Relaxed crystal structures

Mn3O2(PO4)2 (P-1), relaxed in r2SCAN+U:
{"group": "P-1", "cell": {"a": 5.272, "b": 5.19, "c": 6.899, "alpha": 108.39, "beta": 109.94, "gamma": 95.46}, "sites": [["Mn", "1e", 0.5, 0.5, 0], ["Mn", "1h", 0.5, 0.5, 0.5], ["Mn", "1c", 0, 0.5, 0], ["P", "2i", 0.8619, 0.1438, 0.2787], ["O", "2i", 0.3537, 0.5424, 0.2203], ["O", "2i", 0.7979, 0.2677, 0.0932], ["O", "2i", 0.647, 0.1928, 0.3817], ["O", "2i", 0.8237, 0.827, 0.1732], ["O", "2i", 0.1632, 0.2655, 0.4409]]}
